Relaxed structures: P21/m ZrTe3(10-1) on F-43m AlP(110)

2 cells of ZrTe3(10-1) on 4 of AlP(110), with [010] along [1-10]; the film is strained by −1.5% and −2.7% in the plane and +1.0% along its normal. The learned potential PET-MAD placed the film on the substrate, for up to three pairs of terminations. DFT then relaxed up to 6 Å on each side of the interface, with the rest of the substrate held and the rest of the film rigid, and the same atoms of each slab alone.

The interface (40 Al, 40 P, 36 Te and 12 Zr atoms), relaxed in r2SCAN+rVV10:
128
Lattice="7.7267 0 0 0 10.9272 0 0 0 48" pbc="T T F"
P 3.858 1.223 7.175
P 7.722 1.223 7.175
P 3.858 6.686 7.175
P 7.722 6.686 7.175
Al 1.927 2.326 7.783
Al 5.791 2.326 7.783
Al 1.927 7.79 7.783
Al 5.791 7.79 7.783
Al 3.863 0.003 9.197
Al 7.726 0.003 9.197
Al 3.863 5.467 9.197
Al 7.726 5.467 9.197
P 1.93 4.099 9.292
P 5.793 4.099 9.292
P 1.93 9.562 9.292
P 5.793 9.562 9.292
P 0 1.342 11.191
P 3.863 1.342 11.191
Al 1.933 2.717 11.229
Al 5.796 2.717 11.229
P 0 6.806 11.191
P 3.863 6.806 11.191
Al 1.933 8.181 11.229
Al 5.796 8.181 11.229
Al 0 0 13.137
Al 3.863 0 13.137
P 1.932 4.098 13.137
P 5.795 4.098 13.137
Al 0 5.464 13.137
Al 3.863 5.464 13.137
P 1.932 9.561 13.137
P 5.795 9.561 13.137
P 0 1.366 15.069
P 3.863 1.366 15.069
Al 1.932 2.732 15.069
Al 5.795 2.732 15.069
P 0 6.83 15.069
P 3.863 6.83 15.069
Al 1.932 8.195 15.069
Al 5.795 8.195 15.069
Al 0 0 17
Al 3.863 0 17
P 1.932 4.098 17
P 5.795 4.098 17
Al 0 5.464 17
Al 3.863 5.464 17
P 1.932 9.561 17
P 5.795 9.561 17
P 0 1.366 18.932
P 3.863 1.366 18.932
Al 1.932 2.732 18.932
Al 5.795 2.732 18.932
P 0 6.83 18.932
P 3.863 6.83 18.932
Al 1.932 8.195 18.932
Al 5.795 8.195 18.932
Al 0.001 10.87 20.818
Al 3.864 10.87 20.818
P 1.931 4.139 20.856
P 5.795 4.139 20.856
Al 0 5.498 20.886
Al 3.863 5.498 20.886
P 1.932 9.507 20.891
P 5.795 9.507 20.891
P 0 1.412 22.631
P 3.864 1.412 22.631
Al 1.932 2.735 22.757
Al 5.795 2.735 22.757
P 0 6.802 22.9
P 3.864 6.802 22.9
Al 1.932 8.165 22.863
Al 5.795 8.165 22.863
Al 0 0.18 24.584
Al 3.864 0.18 24.584
Al 0.001 5.124 24.591
Al 3.864 5.124 24.591
P 1.932 9.778 24.622
P 5.795 9.777 24.622
P 1.933 3.835 24.803
P 5.796 3.835 24.803
Te 0.002 1.291 26.962
Te 3.866 1.291 26.962
Te 1.934 8.816 27.004
Te 5.797 8.816 27.004
Te 0.002 5.612 27.214
Te 3.865 5.612 27.213
Zr 1.934 3.421 27.726
Zr 5.798 3.421 27.726
Zr 0.003 9.933 29.028
Zr 3.867 9.933 29.028
Te 0.003 4.139 29.829
Te 3.866 4.139 29.829
Te 1.936 7.91 29.855
Te 5.799 7.91 29.855
Te 1.934 1.018 30.024
Te 5.798 1.018 30.024
Te 0.002 9.796 32.282
Te 3.865 9.796 32.282
Te 1.938 6.585 32.54
Te 5.801 6.585 32.54
Te 0.002 2.988 32.587
Te 3.865 2.988 32.587
Zr 1.936 0.889 33.207
Zr 5.799 0.889 33.207
Zr 0.001 7.578 34.534
Zr 3.864 7.578 34.534
Te 0.003 1.872 35.194
Te 3.866 1.872 35.194
Te 1.931 5.487 35.162
Te 5.795 5.487 35.162
Te 1.933 9.599 35.459
Te 5.796 9.599 35.459
Te 0.004 7.433 37.611
Te 3.867 7.433 37.611
Te 1.943 4.104 38.016
Te 5.806 4.104 38.016
Te 0.005 0.638 38.103
Te 3.868 0.638 38.103
Zr 1.936 9.411 38.618
Zr 5.799 9.411 38.618
Zr 0.006 5.421 39.796
Zr 3.87 5.421 39.796
Te 0.003 10.345 40.61
Te 3.867 10.345 40.61
Te 1.939 3.432 40.776
Te 5.802 3.432 40.776
Te 1.939 7.297 40.889
Te 5.802 7.297 40.889

The strained slab of P21/m ZrTe3(10-1) alone (36 Te and 12 Zr atoms), relaxed in r2SCAN+rVV10:
48
Lattice="7.7267 0 0 0 10.9272 0 0 0 28" pbc="T T F"
Te 0.004 1.222 6.92
Te 3.868 1.222 6.92
Te 0.004 5.12 7.067
Te 3.868 5.12 7.067
Te 1.936 9.103 7.249
Te 5.799 9.103 7.249
Zr 1.936 3.077 8.021
Zr 5.8 3.077 8.021
Zr 0.004 10.053 9.251
Zr 3.867 10.053 9.251
Te 1.936 7.902 9.736
Te 5.799 7.902 9.736
Te 0.004 4.463 9.754
Te 3.868 4.463 9.754
Te 1.936 1.101 10.235
Te 5.799 1.101 10.235
Te 0.003 9.821 12.413
Te 3.866 9.821 12.413
Te 0.003 3.014 12.718
Te 3.866 3.014 12.718
Te 1.939 6.611 12.672
Te 5.802 6.611 12.672
Zr 1.936 0.914 13.338
Zr 5.8 0.914 13.338
Zr 0.001 7.604 14.665
Zr 3.865 7.604 14.665
Te 0.004 1.898 15.325
Te 3.867 1.898 15.325
Te 1.932 5.513 15.293
Te 5.795 5.513 15.293
Te 1.933 9.625 15.59
Te 5.797 9.625 15.59
Te 0.004 7.459 17.743
Te 3.868 7.459 17.743
Te 1.943 4.129 18.147
Te 5.807 4.129 18.147
Te 0.006 0.664 18.234
Te 3.869 0.664 18.234
Zr 1.937 9.437 18.75
Zr 5.8 9.437 18.75
Zr 0.007 5.447 19.928
Zr 3.871 5.447 19.928
Te 0.004 10.371 20.741
Te 3.868 10.371 20.741
Te 1.94 3.458 20.908
Te 5.803 3.458 20.908
Te 1.94 7.323 21.02
Te 5.803 7.323 21.02
